Relaxed surfaces of PdVP6B5O26 (P2)

Miller indices refer to the conventional cell with roughly a = 4.4 Å, b = 23.6 Å, c = 4.4 Å, beta = 90.3°. A slab's termination, or an adsorbate's site, needn't be the most stable one. Unless it was free, the lattice is the bulk crystal's, which may come from another functional.

A (001) slab (15 B, 78 O, 18 P, 3 Pd and 3 V atoms), relaxed in r2SCAN with the first 45 atoms held:
117
Lattice="4.3653 0 0 0 23.6106 0 0 0 27.7351" pbc="T T F"
O 3.704 6.373 11.646
O 3.705 13.019 11.646
O 2.747 3.074 11.71
O 2.719 9.696 11.723
O 2.725 16.338 11.724
O 3.601 19.685 11.735
O 1.041 17.949 12.141
O 1.061 4.689 12.17
O 1.06 11.332 12.174
B 2.109 3.846 12.776
P 4.291 5.508 12.776
B 2.109 10.485 12.776
P 4.291 12.154 12.776
B 2.109 17.123 12.776
P 4.291 18.784 12.776
O 3.156 4.689 13.381
O 3.157 11.332 13.377
O 3.176 17.949 13.41
O 1.471 3.074 13.841
O 1.498 9.696 13.828
O 1.493 16.338 13.827
O 0.616 19.685 13.816
O 0.513 6.373 13.905
O 0.512 13.019 13.906
O 3.137 1.374 14.209
O 3.208 21.939 14.219
O 3.218 8.009 14.357
O 3.218 14.655 14.356
P 2.084 2.198 14.958
B 4.266 7.162 14.958
P 2.084 8.831 14.958
B 4.266 13.809 14.958
P 2.084 15.476 14.958
V 4.266 20.936 14.958
Pd 4.266 23.588 14.958
O 0.95 8.009 15.56
O 0.95 14.655 15.561
O 1.031 1.374 15.707
O 0.96 21.939 15.698
O 3.655 6.373 16.011
O 3.655 13.019 16.011
O 2.697 3.074 16.075
O 2.67 9.696 16.088
O 2.675 16.338 16.09
O 3.551 19.685 16.1
O 3.796 19.456 6.904
O 3.628 6.324 7.253
O 3.743 13.07 7.255
O 1.329 17.916 7.713
O 1.103 4.653 7.909
O 1.247 11.409 7.86
P 0.044 18.775 8.017
P 4.226 5.538 8.31
P 4.344 12.244 8.278
B 2.168 17.34 8.621
B 2.091 10.762 8.717
B 1.956 4.065 8.809
O 3.468 17.7 8.783
O 3.391 11.102 8.898
O 3.247 4.453 8.99
O 0.567 19.656 9.225
O 1.625 16.368 9.445
O 0.484 6.287 9.543
O 1.572 9.719 9.463
O 1.449 3.023 9.558
O 0.545 12.948 9.565
O 3.237 21.915 9.808
O 3.19 1.355 9.874
O 3.277 8.013 9.977
O 3.286 14.645 9.978
V 4.287 20.83 10.435
B 4.307 7.125 10.555
P 2.153 8.816 10.597
B 4.327 13.778 10.559
P 2.169 15.463 10.592
Pd 4.317 23.507 10.571
P 2.139 2.123 10.659
O 1.011 7.984 11.147
O 1.012 14.656 11.152
O 1.01 21.825 11.159
O 1.103 1.277 11.382
O 1.019 4.677 16.576
O 1.005 11.327 16.573
O 0.895 17.918 16.569
P 4.243 5.503 17.131
P 4.218 12.139 17.136
B 2.088 3.824 17.168
B 2.056 10.456 17.173
B 1.983 17.066 17.167
P 4.132 18.744 17.188
O 3.118 4.713 17.751
O 3.099 11.327 17.753
O 2.989 17.93 17.779
O 1.406 16.2 18.141
O 1.559 3.035 18.238
O 1.476 9.635 18.177
O 3.612 22.229 18.155
O 0.463 6.415 18.26
O 0.421 13.038 18.28
O 3.374 1.458 18.434
O 0.309 19.569 18.376
O 3.004 7.792 18.834
O 2.95 14.396 18.862
B 4.305 7.448 19.01
B 4.253 14.066 19.035
Pd 0.287 0.186 19.089
V 4.288 21.174 19.184
P 2.417 2.323 19.347
P 1.988 15.546 19.447
P 2.049 8.926 19.459
O 1.271 21.938 19.724
O 0.782 8.089 19.878
O 0.728 14.713 19.899
O 1.427 1.369 20.094
O 3.113 3.174 20.327
O 2.579 16.411 20.444
O 2.646 9.749 20.487

A (001) slab (15 B, 78 O, 18 P, 3 Pd and 3 V atoms), relaxed in r2SCAN with the first 45 atoms held:
117
Lattice="4.3653 0 0 0 23.6106 0 0 0 27.7458" pbc="T T F"
O 3.704 6.373 11.646
O 3.705 13.019 11.646
O 2.747 3.074 11.71
O 2.719 9.696 11.723
O 2.725 16.338 11.724
O 3.601 19.685 11.735
O 1.041 17.949 12.141
O 1.061 4.689 12.17
O 1.06 11.332 12.174
B 2.109 3.846 12.776
P 4.291 5.508 12.776
B 2.109 10.485 12.776
P 4.291 12.154 12.776
B 2.109 17.123 12.776
P 4.291 18.784 12.776
O 3.156 4.689 13.381
O 3.157 11.332 13.377
O 3.176 17.949 13.41
O 1.471 3.074 13.841
O 1.498 9.696 13.828
O 1.493 16.338 13.827
O 0.616 19.685 13.816
O 0.513 6.373 13.905
O 0.512 13.019 13.906
O 3.137 1.374 14.209
O 3.208 21.939 14.219
O 3.218 8.009 14.357
O 3.218 14.655 14.356
P 2.084 2.198 14.958
B 4.266 7.162 14.958
P 2.084 8.831 14.958
B 4.266 13.809 14.958
P 2.084 15.476 14.958
V 4.266 20.936 14.958
Pd 4.266 23.588 14.958
O 0.95 8.009 15.56
O 0.95 14.655 15.561
O 1.031 1.374 15.707
O 0.96 21.939 15.698
O 3.655 6.373 16.011
O 3.655 13.019 16.011
O 2.697 3.074 16.075
O 2.67 9.696 16.088
O 2.675 16.338 16.09
O 3.551 19.685 16.1
O 3.736 13.051 7.243
O 3.724 6.344 7.292
O 1.362 17.964 7.727
O 1.183 4.655 7.88
O 1.238 11.4 7.864
P 0.023 18.84 7.941
O 3.184 3.441 8.154
P 0.018 5.594 8.335
P 4.336 12.243 8.28
B 1.879 3.714 8.592
B 2.086 10.759 8.72
B 2.186 17.378 8.652
O 3.484 17.735 8.819
O 3.384 11.1 8.904
O 3.477 4.505 9.175
O 0.569 19.724 9.203
O 1.628 16.386 9.446
O 1.571 9.705 9.459
O 1.328 2.99 9.625
O 0.589 6.355 9.57
O 0.536 12.952 9.559
O 3.235 21.908 9.828
O 3.078 1.283 9.937
O 3.272 8.001 9.989
O 3.275 14.643 9.976
V 4.304 20.833 10.459
B 4.329 7.153 10.581
P 2.153 8.819 10.603
B 4.32 13.788 10.559
P 2.164 15.475 10.59
Pd 4.27 23.491 10.644
P 2.062 2.096 10.716
O 1.004 14.663 11.142
O 0.998 8.021 11.188
O 1.014 21.839 11.199
O 1.02 1.298 11.483
O 1.001 4.685 16.552
O 1.004 11.325 16.571
O 0.961 17.957 16.553
B 2.066 3.838 17.102
P 4.218 5.498 17.128
P 4.225 12.155 17.14
B 2.059 10.48 17.167
B 2.037 17.127 17.172
P 4.219 18.801 17.214
O 3.092 4.678 17.751
O 3.106 11.327 17.75
O 3.086 17.95 17.783
O 1.415 3.036 18.18
O 1.48 9.641 18.178
O 1.455 16.271 18.165
O 0.438 6.369 18.279
O 0.437 13.037 18.278
O 0.481 19.681 18.274
O 3.297 1.454 18.447
O 3.51 22.264 18.525
O 3.001 7.782 18.81
O 2.981 14.424 18.821
P 1.912 1.782 18.896
B 4.296 7.447 19
B 4.278 14.101 19.017
Pd 0.238 0.097 19.249
P 2.049 8.929 19.446
P 2.028 15.58 19.448
V 4.348 21.06 19.476
O 0.784 8.073 19.858
O 0.763 14.73 19.871
O 1.119 22.203 20.146
O 1.359 1.579 20.277
O 2.659 9.707 20.499
O 2.642 16.371 20.486
O 3.38 20.446 20.557

A (100) slab (15 B, 78 O, 18 P, 3 Pd and 3 V atoms), relaxed in r2SCAN with the first 66 atoms held:
117
Lattice="4.3658 0 0 0 23.6106 0 0 0 29.8916" pbc="T T F"
O 2.731 5.662 11.645
O 2.698 12.278 11.626
O 2.702 18.922 11.625
O 3.531 22.236 11.615
O 3.54 1.672 11.686
O 3.676 8.956 11.698
O 3.677 15.602 11.698
O 1.051 3.926 12.051
O 0.961 10.592 12.154
O 0.961 17.238 12.153
Pd 4.267 0.023 12.753
V 4.267 2.675 12.753
P 2.084 4.827 12.753
B 4.267 9.802 12.753
P 2.084 11.456 12.753
B 4.267 16.449 12.753
P 2.084 18.103 12.753
O 3.207 10.592 13.352
O 3.207 17.238 13.353
O 3.117 3.926 13.455
O 0.628 1.672 13.82
O 0.492 8.956 13.809
O 0.491 15.602 13.808
O 1.437 5.662 13.861
O 1.47 12.278 13.88
O 1.466 18.922 13.882
O 0.637 22.236 13.891
O 3.118 7.272 14.332
O 3.119 13.915 14.337
O 3.133 20.537 14.31
B 2.059 6.487 14.936
P 4.242 8.134 14.936
B 2.059 13.125 14.936
P 4.242 14.78 14.936
B 2.059 19.765 14.936
P 4.242 21.413 14.936
O 1.001 7.272 15.54
O 1 13.915 15.535
O 0.986 20.537 15.562
O 2.681 5.662 16.01
O 2.649 12.278 15.991
O 2.653 18.922 15.99
O 3.481 22.236 15.98
O 3.491 1.672 16.051
O 3.627 8.956 16.063
O 3.628 15.602 16.063
O 1.002 3.926 16.416
O 0.911 10.592 16.519
O 0.912 17.238 16.518
Pd 4.218 0.023 17.118
V 4.218 2.675 17.118
P 2.035 4.827 17.118
B 4.218 9.802 17.118
P 2.035 11.456 17.118
B 4.218 16.449 17.118
P 2.035 18.103 17.118
O 3.158 10.592 17.717
O 3.158 17.238 17.718
O 3.068 3.926 17.82
O 0.579 1.672 18.185
O 1.388 5.662 18.226
O 0.442 8.956 18.174
O 1.42 12.278 18.245
O 0.442 15.602 18.173
O 1.416 18.922 18.247
O 0.588 22.236 18.256
O 3.821 1.792 7.25
O 3.232 5.565 7.388
O 1.353 3.907 7.729
Pd 4.317 0.201 8.34
V 0.146 2.825 8.388
P 2.426 4.893 8.39
O 3.305 3.802 9.231
O 0.83 1.673 9.422
O 0.538 9.121 9.445
O 0.549 15.659 9.415
O 0.527 22.159 9.381
O 1.623 5.62 9.483
O 3.187 7.319 9.958
O 3.073 13.976 10.041
O 3.034 20.549 9.987
B 2.121 6.569 10.501
P 4.339 8.235 10.459
P 4.306 14.873 10.464
P 4.219 21.457 10.512
B 2.203 13.373 10.894
B 2.172 19.98 10.893
O 1.036 7.262 11.126
O 0.923 13.758 11.124
O 0.89 20.387 11.101
O 3.078 13.907 18.746
O 3.088 20.575 18.745
O 3.176 7.126 18.808
B 1.89 6.691 18.96
P 4.221 8.169 19.319
B 2.006 13.129 19.323
P 4.209 14.792 19.306
B 2.014 19.812 19.342
P 4.186 21.495 19.401
O 1.043 7.321 19.856
O 0.949 13.91 19.911
O 0.939 20.548 19.935
O 2.56 12.227 20.357
O 3.61 15.627 20.444
O 2.576 18.894 20.358
O 3.621 22.411 20.414
O 3.591 8.946 20.461
O 1.003 10.382 20.976
O 1.039 17.04 20.974
B 4.086 10.09 21.207
B 4.116 16.739 21.184
P 1.966 11.568 21.615
P 1.998 18.216 21.614
O 3.204 10.651 22.047
O 3.246 17.314 22.039
O 1.323 12.29 22.681
O 1.373 18.925 22.704

A (171) slab (25 B, 130 O, 30 P, 5 Pd and 5 V atoms), relaxed in r2SCAN with the first 93 atoms held:
195
Lattice="6.2087 0 0 -3.1016 31.9234 0 0 0 28.4027" pbc="T T F"
O 0.321 1.791 11.847
O 0.312 6.269 11.82
O 4.28 4.032 11.885
O 4.415 8.57 11.872
O 3.427 24.668 11.914
O -2.781 29.191 11.88
O 1.176 31.438 11.918
O 1.203 17.878 12.042
O 3.423 20.145 11.951
O 1.175 22.39 11.985
O 1.175 26.914 11.951
O 3.38 15.52 12.108
O 2.79 5.82 12.313
O 1.792 8.154 12.329
O 0.232 11.24 12.286
O 2.78 1.294 12.393
O 1.925 3.609 12.351
O -0.277 15.24 12.416
O -1.174 26.484 12.423
O -0.322 28.694 12.427
O -1.174 31.008 12.39
Pd -0.001 13.314 12.457
O -1.204 17.462 12.5
O -0.319 19.65 12.495
O -1.175 21.961 12.457
O -0.322 24.17 12.461
B 3.103 4.401 12.646
P 1.551 6.662 12.629
P 1.55 2.15 12.673
O 2.87 10.883 12.678
P -1.552 25.027 12.74
B 0 27.283 12.719
P -1.552 29.55 12.707
B 0.001 31.807 12.686
P -1.553 15.989 12.817
B 0 18.241 12.791
P -1.552 20.503 12.774
B 0 22.76 12.752
V 3.103 9.287 12.942
O 3.416 4.203 14.09
O 1.31 6.504 14.142
O 0.323 31.648 14.117
O 1.175 1.966 14.155
O 0.318 18.079 14.221
O 0.322 22.602 14.184
O -1.93 24.848 14.222
O 0.323 27.126 14.151
O -1.929 29.372 14.188
O 4.307 15.812 14.312
O -1.929 20.324 14.256
O 0.276 13.454 14.379
O 5.029 1.543 14.621
O -0.315 3.754 14.584
O 4.896 6.088 14.599
O 3.336 9.174 14.556
Pd 3.103 11.248 14.727
O 2.827 13.174 14.686
O 1.929 19.895 14.727
O 2.781 22.104 14.731
O 1.93 24.419 14.693
O 2.782 26.628 14.698
O 1.93 28.942 14.66
O 2.783 31.152 14.663
O 1.9 15.396 14.77
O 2.785 17.584 14.765
P 4.654 0.084 14.943
B -0.002 2.335 14.916
P 4.655 4.596 14.899
O -0.234 8.817 14.948
P 1.552 18.438 15.044
B 3.104 20.694 15.023
P 1.552 22.961 15.01
B 3.104 25.217 14.989
P 1.552 27.485 14.977
B 3.105 29.741 14.956
P 1.551 13.923 15.087
B 3.104 16.175 15.061
V -0.002 7.221 15.212
O 0.311 2.137 16.361
O 4.414 4.438 16.412
O 3.427 25.06 16.421
O -2.782 29.582 16.388
O 1.178 31.824 16.426
O 3.422 16.013 16.491
O 1.175 18.258 16.526
O 3.426 20.536 16.454
O 1.174 22.782 16.492
O 1.175 27.306 16.458
O 3.379 11.389 16.649
O 1.202 13.746 16.582
O 0.231 7.108 16.826
O 2.789 1.688 16.854
O 1.791 4.022 16.869
O -1.287 13.621 7.453
O 1.666 9.652 7.674
O 2.624 11.976 7.882
O 2.742 14.988 8.212
V 3.575 13.493 8.278
P 1.567 10.955 8.367
O 0.163 11.548 8.399
O 3.362 3.862 9.503
O 3.436 8.276 9.548
O 0.249 31.269 9.539
O 0.228 22.249 9.603
O 0.24 26.757 9.571
O 0.012 17.853 9.779
O 1.775 10.834 9.994
O 2.433 17.12 9.971
O 5.051 1.133 10.113
O 5.056 5.664 10.071
O -0.293 7.861 10.142
O 5.024 10.213 10.129
O 3.781 13.551 10.058
Pd 3.11 15.33 10.14
O 1.955 28.521 10.142
O 5.827 3.345 10.191
O 1.903 19.466 10.236
O 1.961 23.987 10.169
O 2.718 30.737 10.223
P 4.494 4.22 10.33
P 4.581 8.757 10.3
O 2.698 21.662 10.278
O 2.712 26.202 10.25
P 1.383 22.519 10.431
P 1.388 27.059 10.396
P 1.39 31.605 10.362
O -0.094 13.056 10.538
P 1.288 17.996 10.486
B -0.361 6.606 10.636
V 0.169 11.369 10.593
B 5.819 2.085 10.683
B 2.716 24.922 10.743
B 2.715 29.466 10.71
B 2.69 20.381 10.792
O 2.982 6.691 16.706
B 2.995 0.401 16.777
O -0.325 29.074 16.946
Pd -0.054 9.167 17.037
O -0.266 11.103 16.987
O -1.172 17.813 17.037
O -0.311 20.027 17.046
O -1.171 22.333 16.986
O -0.315 24.549 17.04
O -1.179 26.854 16.955
O -1.152 31.411 16.959
O -1.196 13.332 17.062
O -0.3 15.517 17.103
P -1.532 29.944 17.177
P 4.665 11.856 17.327
P -1.547 16.349 17.318
P -1.543 20.867 17.284
B 0.021 23.1 17.325
P -1.551 25.386 17.26
B 0.011 27.631 17.26
P 1.367 2.576 17.427
V 3.064 5.19 17.374
B 0.035 14.087 17.382
B 0.026 18.591 17.354
O 2.625 9.285 17.949
Pd 2.974 7.473 18.586
O 0.318 18.443 18.75
O 4.171 20.655 18.743
O 0.311 22.929 18.715
O -2.063 25.185 18.716
O 0.281 27.502 18.668
O -1.916 29.895 18.714
O 4.265 11.654 18.844
O 0.332 13.902 18.785
O 4.159 16.12 18.777
O 3.315 5.405 18.984
O 0.326 9.404 19.007
B 2.898 16.528 19.208
O 2.711 17.888 19.245
B 2.904 21.052 19.17
O 2.718 22.416 19.219
B 2.871 25.549 19.15
O 2.673 26.913 19.237
O 2.005 29.214 19.181
P 1.826 9.598 19.254
B 3.01 12.03 19.293
O 2.729 13.356 19.325
O 1.903 20.214 19.446
O 1.868 24.718 19.41
O 1.905 15.679 19.519
B 3.235 29.591 19.472
O 2.071 11.094 19.678
P 1.436 23.194 19.744
P 1.404 27.755 19.689
P 1.443 14.175 19.821
P 1.448 18.702 19.773
O 2.438 8.594 20.245
O 1.087 23.02 21.132
O 1.038 27.731 21.082
O 1.091 13.951 21.204
O 1.106 18.515 21.162

A (171) slab (25 B, 130 O, 30 P, 5 Pd and 5 V atoms), relaxed in r2SCAN with the first 93 atoms held:
195
Lattice="6.2087 0 0 -3.1016 31.9234 0 0 0 28.4027" pbc="T T F"
O 0.321 1.791 11.847
O 0.312 6.269 11.82
O 4.28 4.032 11.885
O 4.415 8.57 11.872
O 3.427 24.668 11.914
O -2.781 29.191 11.88
O 1.176 31.438 11.918
O 1.203 17.878 12.042
O 3.423 20.145 11.951
O 1.175 22.39 11.985
O 1.175 26.914 11.951
O 3.38 15.52 12.108
O 2.79 5.82 12.313
O 1.792 8.154 12.329
O 0.232 11.24 12.286
O 2.78 1.294 12.393
O 1.925 3.609 12.351
O -0.277 15.24 12.416
O -1.174 26.484 12.423
O -0.322 28.694 12.427
O -1.174 31.008 12.39
Pd -0.001 13.314 12.457
O -1.204 17.462 12.5
O -0.319 19.65 12.495
O -1.175 21.961 12.457
O -0.322 24.17 12.461
B 3.103 4.401 12.646
P 1.551 6.662 12.629
P 1.55 2.15 12.673
O 2.87 10.883 12.678
P -1.552 25.027 12.74
B 0 27.283 12.719
P -1.552 29.55 12.707
B 0.001 31.807 12.686
P -1.553 15.989 12.817
B 0 18.241 12.791
P -1.552 20.503 12.774
B 0 22.76 12.752
V 3.103 9.287 12.942
O 3.416 4.203 14.09
O 1.31 6.504 14.142
O 0.323 31.648 14.117
O 1.175 1.966 14.155
O 0.318 18.079 14.221
O 0.322 22.602 14.184
O -1.93 24.848 14.222
O 0.323 27.126 14.151
O -1.929 29.372 14.188
O 4.307 15.812 14.312
O -1.929 20.324 14.256
O 0.276 13.454 14.379
O 5.029 1.543 14.621
O -0.315 3.754 14.584
O 4.896 6.088 14.599
O 3.336 9.174 14.556
Pd 3.103 11.248 14.727
O 2.827 13.174 14.686
O 1.929 19.895 14.727
O 2.781 22.104 14.731
O 1.93 24.419 14.693
O 2.782 26.628 14.698
O 1.93 28.942 14.66
O 2.783 31.152 14.663
O 1.9 15.396 14.77
O 2.785 17.584 14.765
P 4.654 0.084 14.943
B -0.002 2.335 14.916
P 4.655 4.596 14.899
O -0.234 8.817 14.948
P 1.552 18.438 15.044
B 3.104 20.694 15.023
P 1.552 22.961 15.01
B 3.104 25.217 14.989
P 1.552 27.485 14.977
B 3.105 29.741 14.956
P 1.551 13.923 15.087
B 3.104 16.175 15.061
V -0.002 7.221 15.212
O 0.311 2.137 16.361
O 4.414 4.438 16.412
O 3.427 25.06 16.421
O -2.782 29.582 16.388
O 1.178 31.824 16.426
O 3.422 16.013 16.491
O 1.175 18.258 16.526
O 3.426 20.536 16.454
O 1.174 22.782 16.492
O 1.175 27.306 16.458
O 3.379 11.389 16.649
O 1.202 13.746 16.582
O 0.231 7.108 16.826
O 2.789 1.688 16.854
O 1.791 4.022 16.869
O -1.302 13.627 7.58
O 1.66 9.566 7.7
O 2.704 11.857 7.91
O 2.642 14.901 8.268
P 1.608 10.875 8.391
O 0.223 11.514 8.394
V 3.539 13.43 8.354
O 3.363 3.864 9.503
O 3.443 8.269 9.546
O 0.25 31.27 9.538
O 0.23 22.249 9.603
O 0.24 26.758 9.57
O 0.004 17.87 9.783
O 1.791 10.758 10.015
O 2.424 17.118 9.972
O 5.051 1.134 10.114
O 5.056 5.666 10.071
O -0.289 7.864 10.145
O 5.019 10.218 10.125
O 3.705 13.507 10.124
O 1.954 28.522 10.142
O 5.828 3.346 10.191
Pd 3.037 15.3 10.162
O 1.902 19.471 10.237
O 1.96 23.989 10.17
O 2.718 30.738 10.223
P 4.495 4.222 10.33
P 4.585 8.761 10.299
O 2.701 21.666 10.279
O 2.712 26.204 10.251
P 1.384 22.52 10.431
P 1.389 27.059 10.396
P 1.39 31.605 10.362
O -0.043 13.028 10.52
P 1.285 18.001 10.484
B -0.361 6.608 10.636
V 0.191 11.353 10.59
B 5.818 2.086 10.683
B 2.716 24.923 10.743
B 2.715 29.466 10.71
B 2.691 20.383 10.792
O 2.979 6.69 16.702
B 2.995 0.4 16.776
O -0.325 29.074 16.945
Pd -0.056 9.168 17.038
O -0.267 11.103 16.989
O -1.172 17.814 17.036
O -0.311 20.027 17.046
O -1.171 22.333 16.986
O -0.315 24.549 17.04
O -1.179 26.854 16.956
O -1.152 31.412 16.957
O -1.196 13.332 17.063
O -0.3 15.517 17.102
P -1.532 29.943 17.178
P 4.664 11.857 17.328
P -1.547 16.349 17.318
P -1.543 20.867 17.284
B 0.021 23.102 17.325
P -1.551 25.387 17.26
B 0.012 27.633 17.261
P 1.369 2.573 17.427
V 3.062 5.189 17.372
B 0.036 14.089 17.382
B 0.026 18.592 17.354
O 2.616 9.285 17.943
Pd 2.97 7.475 18.58
O 0.318 18.443 18.75
O 4.171 20.655 18.743
O 0.311 22.93 18.715
O -2.063 25.184 18.716
O 0.282 27.504 18.668
O -1.915 29.898 18.714
O 4.264 11.653 18.844
O 0.332 13.903 18.785
O 4.159 16.12 18.777
O 3.313 5.41 18.982
O 0.323 9.405 19.009
B 2.899 16.53 19.208
O 2.712 17.888 19.243
B 2.904 21.054 19.17
O 2.718 22.417 19.219
B 2.871 25.551 19.151
O 2.674 26.913 19.236
O 2.01 29.215 19.175
P 1.822 9.599 19.252
B 3.009 12.031 19.292
O 2.73 13.357 19.325
O 1.903 20.215 19.445
O 1.868 24.719 19.411
O 1.905 15.68 19.519
B 3.237 29.598 19.478
O 2.069 11.095 19.676
P 1.436 23.196 19.744
P 1.407 27.761 19.687
P 1.443 14.177 19.821
P 1.449 18.704 19.772
O 2.439 8.596 20.241
O 1.087 23.018 21.132
O 1.042 27.738 21.08
O 1.091 13.951 21.204
O 1.108 18.515 21.162

A (17-1) slab (25 B, 130 O, 30 P, 5 Pd and 5 V atoms), relaxed in r2SCAN with the first 95 atoms held:
195
Lattice="6.1388 0 0 3.0666 32.0884 0 0 0 28.5164" pbc="T T F"
O 4.396 16.469 11.631
O 3.379 18.82 11.586
O 4.236 21.039 11.56
O 2.761 9.066 11.848
O 4.975 2.156 11.928
O 4.939 6.688 11.868
O 1.27 12.096 11.884
O 2.756 4.41 11.965
O 1.743 16.094 12.038
O 8.041 20.607 12.029
O 8.043 25.149 11.996
O 5.819 27.404 12.037
O 8.043 29.697 11.963
O 5.819 31.952 12.003
O 5.83 18.347 12.1
O 5.82 22.858 12.07
O 4.87 11.78 12.227
Pd 6.14 13.152 13.172
P 4.605 6.463 13.345
P 4.606 1.927 13.389
B 3.071 4.19 13.363
B 6.138 27.19 13.436
P 7.673 29.469 13.424
B 6.138 31.738 13.402
P 1.535 15.837 13.534
B 6.139 18.1 13.508
P 7.674 20.374 13.491
B 6.139 22.642 13.469
P 7.673 24.921 13.457
O 4.237 0.49 13.738
O 3.386 2.815 13.697
O 4.272 5.01 13.691
V 3.071 9.098 13.66
O 6.457 30.361 13.732
O 3.38 7.289 13.778
O 7.306 18.937 13.844
O 6.458 21.266 13.8
O 7.304 23.484 13.805
O 6.458 25.813 13.765
O 7.303 28.032 13.772
O 7.466 14.367 13.915
O 6.449 16.717 13.87
O 5.831 6.963 14.132
O 1.906 0.053 14.212
O 5.826 2.308 14.249
O 1.87 4.586 14.152
O 4.34 9.993 14.168
O 4.974 27.595 14.247
O 4.813 13.992 14.322
O 4.972 18.505 14.314
O 4.974 23.047 14.28
O 2.75 25.302 14.321
O 8.889 29.85 14.287
O 2.761 16.245 14.384
O 2.751 20.755 14.354
O 1.801 9.678 14.511
Pd 3.071 11.049 15.456
B 6.141 2.088 15.647
P 1.536 4.361 15.629
P 4.604 22.819 15.741
B 3.069 25.088 15.72
P 4.604 27.367 15.708
B 3.069 29.635 15.686
P 4.604 31.914 15.674
P 4.605 13.734 15.818
B 3.07 15.998 15.792
P 4.605 18.272 15.776
B 3.07 20.54 15.754
V 6.14 6.996 15.945
O 0.317 0.713 15.982
O 1.203 2.908 15.975
O 3.389 23.711 16.049
O 3.388 28.259 16.016
O 4.235 30.476 16.022
O 6.45 5.187 16.062
O 4.237 16.834 16.128
O 3.389 19.163 16.084
O 4.235 21.382 16.09
O 4.234 25.929 16.056
O 4.397 12.264 16.199
O 3.38 14.615 16.154
O 4.939 2.483 16.436
O 2.762 4.861 16.417
O 2.757 0.205 16.533
O 1.271 7.891 16.452
O 8.043 25.492 16.531
O 8.042 30.04 16.497
O 1.744 11.89 16.606
O 1.903 16.402 16.598
O 5.821 18.653 16.638
O 8.044 20.945 16.564
O 5.82 23.2 16.605
O 5.82 27.747 16.571
O 5.831 14.142 16.668
O 4.871 7.576 16.795
O 2.626 14.166 7.191
O 5.358 10.747 7.5
O 3.59 11.982 8.746
V 3.007 13.718 8.663
P 4.94 11.199 8.852
O 4.224 14.744 9.353
O 1.992 4.341 9.545
O 5.959 12.164 9.607
O 5.016 27.326 9.633
O 5.034 31.881 9.591
O 1.505 9.324 9.674
O 4.947 18.114 9.725
O 4.953 22.66 9.69
O 1.795 14.227 9.838
O 4.848 10.135 9.957
Pd 3.044 15.375 10.763
P 1.624 4.166 10.926
P 4.683 27.094 11.016
P 4.684 31.674 10.973
P 1.405 8.867 11.051
P 4.671 22.485 11.094
O 1.104 7.265 11.188
V 6.067 11.256 11.219
P 4.696 17.905 11.151
O 1.115 2.678 11.274
O 4.192 30.195 11.325
O 6.508 5.023 11.428
B 6.275 6.375 11.429
O 4.197 25.626 11.371
O 0.357 0.439 11.493
B 6.287 1.785 11.496
O 3.414 27.96 11.537
B 3.215 29.296 11.535
O 3.407 23.39 11.591
B 3.213 24.72 11.583
B 3.213 20.141 11.652
O 6.451 9.517 11.922
Pd 6.105 8.949 17.713
B 6.561 32.02 17.657
P 7.633 29.732 17.934
P 4.963 2.326 18.041
P 7.633 16.169 18.048
B 6.1 18.43 18.049
P 7.631 20.705 18.017
B 6.096 22.966 18.017
P 7.614 25.246 17.98
B 6.057 27.488 17.973
P 1.474 11.649 18.078
B 6.103 13.912 18.083
O 4.34 0.759 18.241
V 3.072 4.793 18.241
O 6.462 30.706 18.19
O 6.415 17.048 18.346
O 6.411 21.587 18.306
O 7.313 23.814 18.335
O 6.371 26.109 18.252
O 7.26 28.324 18.304
O 3.605 3.086 18.448
O 6.397 12.518 18.435
O 7.316 14.735 18.41
O 7.314 19.274 18.369
O 1.283 10.195 18.495
O 4.232 5.841 18.737
O 4.626 9.671 18.736
O 4.952 18.823 18.819
O 4.947 23.364 18.78
O 4.907 27.895 18.762
O 4.954 14.314 18.854
O 2.639 21.247 18.927
O 2.599 25.817 18.907
O 8.852 30.068 18.869
O 2.661 12.201 18.955
O 2.644 16.7 18.961
O 1.733 5.277 19.06
Pd 2.793 6.961 19.828
B 3.387 20.877 20.025
B 3.359 25.43 19.993
B 3.384 11.832 20.056
B 3.389 16.337 20.059
B 2.87 29.665 20.17
P 4.557 9.541 20.289
P 4.716 23.258 20.33
P 4.847 27.737 20.317
P 4.732 14.185 20.398
P 4.729 18.71 20.368
O 3.386 24.157 20.424
O 3.403 15.062 20.524
O 3.404 19.605 20.479
O 3.36 10.55 20.555
O 4.159 21.829 20.637
O 4.119 26.392 20.621
O 4.026 8.135 20.704
O 4.181 12.733 20.687
O 4.168 17.276 20.67
O 3.684 28.82 20.726
O 6.073 27.985 21.047
O 5.791 9.785 21.052
O 5.842 19.104 21.209
O 5.822 23.679 21.168
O 5.844 14.545 21.256
